Relaxed crystal structures

NiFeF4 (Cmmm), relaxed in r2SCAN+U:
{"group": "Cmmm", "cell": {"a": 6.632, "b": 6.67, "c": 3.168}, "sites": [["Fe", "2a", 0, 0, 0], ["Ni", "2c", 0.5, 0, 0.5], ["F", "4g", 0.3056, 0, 0], ["F", "4j", 0, 0.2041, 0.5]]}

Ni2FeF6 (P21/c), relaxed in r2SCAN+U:
{"group": "P2_1/c", "cell": {"a": 7.845, "b": 4.682, "c": 5.629, "beta": 92.49}, "sites": [["Fe", "2a", 0, 0, 0], ["Ni", "4e", 0.3378, -0.0025, 0.3386], ["F", "4e", 0.1079, 0.3081, 0.8129], ["F", "4e", 0.4345, 0.3001, 0.1312], ["F", "4e", 0.7609, 0.2972, 0.4509]]}

Ni2FeF6 (Pbcn), relaxed in r2SCAN+U:
{"group": "Pbcn", "cell": {"a": 13.92, "b": 5.637, "c": 5.211}, "sites": [["Fe", "4c", 0, 0.1568, 0.25], ["Ni", "8d", 0.1692, 0.3539, 0.7573], ["F", "8d", 0.0921, 0.3865, 0.4301], ["F", "8d", 0.0809, 0.1171, 0.912], ["F", "8d", 0.255, 0.1169, 0.5876]]}
